Relaxed point defects in Ag2ZnSiTe4 (I-4)

Each is one defect in a periodic cell, named by the atoms that it adds and removes. Nearby atoms may have rearranged, and its site needn't be the most stable one. Unless it was free, the lattice is the bulk crystal's, which may come from another functional.

Si in place of one Zn atom (Ag24Si13Te48Zn11, charge +2), relaxed in r2SCAN+rVV10:
96
Lattice="-9.4541 -9.4541 -5.9082 -9.4541 9.4541 5.9082 -6.3028 6.3028 -11.8165" pbc="T T T"
Te -14.05 -1.612 -16.256
Ag -15.709 0.029 -14.746
Te -14.159 -4.546 -13.278
Te -20.413 1.727 -13.3
Te -14.105 1.767 -13.292
Ag -12.591 -0.005 -11.852
Zn -9.481 3.128 -11.856
Ag -18.894 0.015 -11.777
Zn -15.728 3.201 -11.819
Ag -18.947 6.293 -11.765
Te -10.837 -4.791 -10.345
Te -14.359 -1.556 -10.35
Te -10.887 1.512 -10.318
Te -17.162 1.552 -10.325
Te -8.021 4.745 -10.338
Te -20.699 4.786 -10.266
Te -14.316 4.837 -10.327
Te -17.166 7.831 -10.343
Te -10.821 7.827 -10.271
Ag -12.569 -3.193 -8.879
Si -9.467 -0.015 -8.873
Ag -12.631 3.163 -8.89
Si -9.459 6.211 -8.887
Si -15.75 6.335 -8.87
Si -22.051 6.403 -8.881
Ag -18.877 9.483 -8.89
Si -15.839 0.015 -8.835
Ag -6.342 3.11 -8.823
Ag -18.901 3.178 -8.845
Ag -12.612 9.456 -8.844
Te -10.961 -7.717 -7.42
Te -17.305 -1.427 -7.383
Te -10.987 -1.436 -7.42
Te -14.219 1.364 -7.45
Te -7.955 1.372 -7.38
Te -17.242 4.891 -7.422
Te -10.991 4.884 -7.395
Te -20.505 7.739 -7.412
Te -14.251 7.746 -7.396
Te -7.89 7.697 -7.375
Te -17.259 11.192 -7.402
Zn -12.552 -6.306 -5.888
Ag -9.473 -3.16 -5.904
Ag -15.757 -3.133 -5.875
Zn -6.312 -0.055 -5.9
Zn -12.571 -0.008 -5.886
Ag -15.736 3.123 -5.949
Ag -3.145 3.139 -5.87
Ag -9.454 3.161 -5.934
Zn -18.867 6.297 -5.918
Zn -12.652 6.31 -5.909
Si -6.298 6.3 -5.905
Ag -15.745 9.484 -5.876
Zn -12.613 12.602 -5.921
Te -11.163 -4.678 -4.366
Te -7.734 -1.654 -4.396
Te -13.998 -1.634 -4.395
Te -17.477 1.631 -4.425
Te -11.157 1.64 -4.405
Te -4.879 1.608 -4.422
Te -14.028 4.64 -4.426
Te -7.693 4.717 -4.432
Te -17.486 7.944 -4.414
Te -11.234 7.966 -4.436
Te -14.029 11.008 -4.378
Si -6.282 -3.142 -2.954
Ag -15.74 0.016 -2.957
Ag -3.121 -0.008 -2.954
Si -18.884 3.146 -2.963
Si -12.596 3.149 -2.96
Ag -15.742 6.3 -2.965
Ag -9.501 6.366 -2.978
Si -12.59 -3.147 -2.929
Ag -9.448 -0.014 -2.936
Si -6.197 3.144 -2.93
Si -12.614 9.477 -2.935
Te -11.103 -1.713 -1.462
Te -4.787 -1.705 -1.499
Te -14.109 1.745 -1.488
Te -7.802 1.785 -1.539
Te -17.394 4.586 -1.512
Te -11.061 4.581 -1.538
Te -4.752 4.594 -1.459
Te -14.109 8.028 -1.495
Te -11.082 10.889 -1.497
Ag -6.294 0.061 -0.008
Zn -15.748 3.185 -0.022
Zn -9.445 3.181 -0.005
Ag -12.594 6.275 -0.017
Zn -9.493 9.461 0.042
Te -14.335 4.789 1.498
Te -8.028 4.785 1.505
Te -10.879 7.795 1.499
Si -9.444 6.305 2.958
Te -7.918 7.726 4.393
Ag -9.461 9.434 5.878

One Ag vacancy (Ag23Si12Te48Zn12, charge -1), relaxed in r2SCAN+rVV10:
95
Lattice="-9.4541 -9.4541 -5.9082 -9.4541 9.4541 5.9082 -6.3028 6.3028 -11.8165" pbc="T T T"
Te -14.123 -1.878 -16.42
Ag -15.657 -0.123 -14.902
Te -14.145 1.701 -13.375
Te -14.127 -4.567 -13.343
Te -20.459 1.78 -13.3
Zn -15.764 3.123 -11.852
Zn -22.121 3.255 -11.863
Zn -15.743 -3.132 -11.845
Ag -12.594 0.041 -11.814
Zn -9.359 3.198 -11.749
Te -7.939 5.018 -10.511
Te -10.882 -4.803 -10.313
Te -14.325 -1.508 -10.319
Te -17.178 1.5 -10.333
Te -10.841 1.551 -10.315
Te -20.634 4.782 -10.307
Te -14.344 4.771 -10.343
Te -17.164 7.814 -10.338
Te -10.879 7.825 -10.312
Ag -6.399 3.278 -8.984
Ag -12.585 -3.14 -8.853
Si -15.757 -0.006 -8.865
Si -9.453 0.018 -8.851
Ag -18.9 3.144 -8.861
Ag -12.606 3.157 -8.861
Si -22.081 6.328 -8.906
Si -15.752 6.295 -8.876
Si -9.426 6.282 -8.913
Ag -18.919 9.454 -8.882
Ag -12.608 9.458 -8.854
Te -7.9 1.456 -7.451
Te -17.267 -1.426 -7.401
Te -10.963 -1.398 -7.379
Te -14.246 1.419 -7.408
Te -17.267 4.886 -7.403
Te -10.94 4.879 -7.424
Te -20.563 7.728 -7.42
Te -14.249 7.717 -7.406
Te -7.934 7.73 -7.44
Te -17.285 11.176 -7.414
Te -10.732 -7.811 -7.221
Ag -15.721 -3.158 -5.913
Ag -9.463 -3.181 -5.889
Zn -12.637 -0.004 -5.878
Zn -6.289 0.03 -5.912
Ag -15.769 3.14 -5.881
Ag -9.44 3.137 -5.905
Ag -3.174 3.147 -5.92
Zn -18.93 6.297 -5.921
Zn -12.586 6.299 -5.933
Ag -9.476 9.45 -5.941
Ag -15.75 9.477 -5.886
Te -11.209 -4.708 -4.409
Te -14.06 -1.611 -4.356
Te -7.71 -1.632 -4.423
Te -17.505 1.625 -4.386
Te -11.193 1.639 -4.406
Te -4.847 1.611 -4.359
Te -14.004 4.673 -4.42
Te -7.69 4.67 -4.418
Te -17.515 7.944 -4.414
Te -11.19 7.938 -4.414
Te -14.017 11.01 -4.406
Si -12.609 -3.164 -2.965
Si -6.292 -3.15 -2.954
Ag -9.44 0.007 -2.958
Ag -15.749 6.323 -2.963
Ag -9.45 6.295 -2.963
Si -12.61 9.47 -2.967
Si -18.934 3.137 -2.916
Si -12.614 3.146 -2.94
Si -6.277 3.157 -2.95
Ag -15.892 -0.097 -2.836
Ag -3.027 0.097 -2.823
Te -4.743 -1.759 -1.507
Te -11.094 -1.736 -1.512
Te -14.162 1.736 -1.511
Te -7.799 1.743 -1.49
Te -4.74 4.545 -1.491
Te -17.381 4.577 -1.516
Te -11.089 4.571 -1.494
Te -14.113 8.048 -1.495
Te -11.081 10.86 -1.495
Zn -3.096 3.049 -0.064
Ag -12.626 0.011 -0.022
Ag -6.27 -0.027 -0.016
Zn -15.858 3.082 0.044
Zn -9.43 3.171 0.005
Ag -12.62 6.292 0.029
Zn -9.465 9.431 0.027
Te -14.391 4.75 1.476
Te -8.025 4.812 1.513
Te -10.882 7.81 1.534
Si -9.431 6.32 3.006
Te -8.179 7.819 4.605
